Relaxed surfaces of LiBeSb (P63mc)

Miller indices refer to the conventional cell with roughly a = 4.1 Å, c = 6.7 Å. A slab's termination, or an adsorbate's site, needn't be the most stable one. Unless it was free, the lattice is the bulk crystal's, which may come from another functional.

A (0001) slab (4 Be, 4 Li and 4 Sb atoms), relaxed in r2SCAN+rVV10 with the first 4 atoms held:
12
Lattice="4.1522 0 0 -2.0761 3.596 0 0 0 26.7602" pbc="T T F"
Sb 0 2.397 12.092
Be 2.076 1.199 12.878
Li 0 0 13.882
Sb 2.076 1.199 15.463
Li 0 0 7.42
Sb 2.076 1.199 8.682
Be 0 2.397 9.48
Li 0 0 10.538
Be 0 2.397 16.242
Li 0 0 17.314
Sb 0 2.397 18.947
Be 2.076 1.199 19.122

A (10-10) slab (8 Be, 8 Li and 8 Sb atoms), relaxed in r2SCAN+rVV10:
24
Lattice="4.1522 0 0 0 6.7419 0 0 0 28.6638" pbc="T T F"
Li 0 1.191 7.443
Sb 2.076 2.553 8.357
Be 2.076 0.167 8.769
Be 0 3.332 9.449
Sb 0 5.875 9.449
Li 2.076 4.369 10.699
Li 2.076 1.242 10.943
Be 0 0.029 11.916
Sb 0 2.629 11.963
Sb 2.076 5.981 13.108
Be 2.076 3.407 13.151
Li 0 1.038 14.321
Li 0 4.409 14.343
Be 2.076 0.036 15.513
Sb 2.076 2.61 15.556
Be 0 3.4 16.748
Sb 0 5.999 16.701
Li 2.076 4.613 17.721
Li 2.076 0.998 17.965
Sb 0 2.504 19.215
Be 0 6.703 19.215
Be 2.076 3.538 19.895
Sb 2.076 5.924 20.307
Li 0 4.562 21.221

A (11-20) slab (10 Be, 10 Li and 10 Sb atoms), relaxed in r2SCAN+rVV10:
30
Lattice="6.7419 0 0 0 7.1919 0 0 0 22.5845" pbc="T T F"
Sb 5.912 2.372 7.046
Sb 2.541 4.819 7.046
Li 0.956 0.049 7.101
Li 4.327 7.143 7.101
Be 3.531 2.648 7.392
Be 0.16 4.544 7.392
Sb 2.588 1.173 9.169
Be 6.726 1.244 9.165
Be 3.355 5.948 9.165
Sb 5.959 6.019 9.169
Li 1.289 3.546 9.317
Li 4.66 3.646 9.317
Li 0.993 0.028 11.292
Be 3.413 2.414 11.292
Sb 6.002 2.367 11.292
Be 0.042 4.778 11.292
Sb 2.631 4.825 11.292
Li 4.364 7.163 11.292
Li 1.289 3.546 13.267
Li 4.66 3.646 13.267
Sb 2.588 1.173 13.416
Be 6.726 1.244 13.419
Be 3.355 5.948 13.419
Sb 5.959 6.019 13.416
Be 3.531 2.648 15.192
Be 0.16 4.544 15.192
Li 0.956 0.049 15.483
Sb 5.912 2.372 15.539
Sb 2.541 4.819 15.539
Li 4.327 7.143 15.483

A (21-30) slab (16 Be, 16 Li and 16 Sb atoms), relaxed in r2SCAN+rVV10:
48
Lattice="6.7419 0 0 0 10.9858 0 0 0 25.1531" pbc="T T F"
Li 1.29 10.806 7.352
Sb 2.534 8.499 7.558
Be 0.158 8.381 7.923
Sb 5.888 6.195 7.99
Be 3.515 6.482 8.319
Li 0.934 4.028 8.423
Li 4.353 3.903 8.543
Sb 2.564 1.643 8.879
Be 3.354 10.234 9.189
Sb 5.914 10.264 9.209
Be 0.183 1.468 9.274
Li 4.602 8.023 9.887
Li 1.286 7.767 10.007
Sb 2.56 5.403 10.321
Be 6.693 5.481 10.276
Be 3.345 3.067 10.794
Sb 5.93 3.105 10.77
Li 4.414 0.676 11.173
Li 1.235 0.761 11.349
Be 0.028 9.444 11.601
Sb 2.625 9.438 11.676
Be 3.398 7.09 12.076
Sb 5.975 7.064 12.083
Li 0.964 4.702 12.571
Li 4.335 4.715 12.582
Be 0.027 2.326 13.077
Sb 2.604 2.352 13.07
Sb 5.996 10.965 13.478
Be 3.399 10.958 13.553
Li 4.605 8.655 13.804
Li 1.043 8.741 13.98
Sb 2.559 6.311 14.383
Be 6.716 6.349 14.359
Sb 5.931 4.013 14.832
Be 3.322 3.935 14.877
Li 4.656 1.649 15.146
Li 1.231 1.393 15.266
Be 3.554 7.948 15.879
Sb 2.543 10.138 15.944
Be 6.725 10.168 15.964
Sb 5.935 7.774 16.274
Li 0.982 5.513 16.61
Li 4.305 5.389 16.73
Be 0.144 2.934 16.834
Be 3.529 1.035 17.23
Sb 2.517 3.222 17.163
Sb 5.905 0.917 17.595
Li 4.661 9.596 17.801
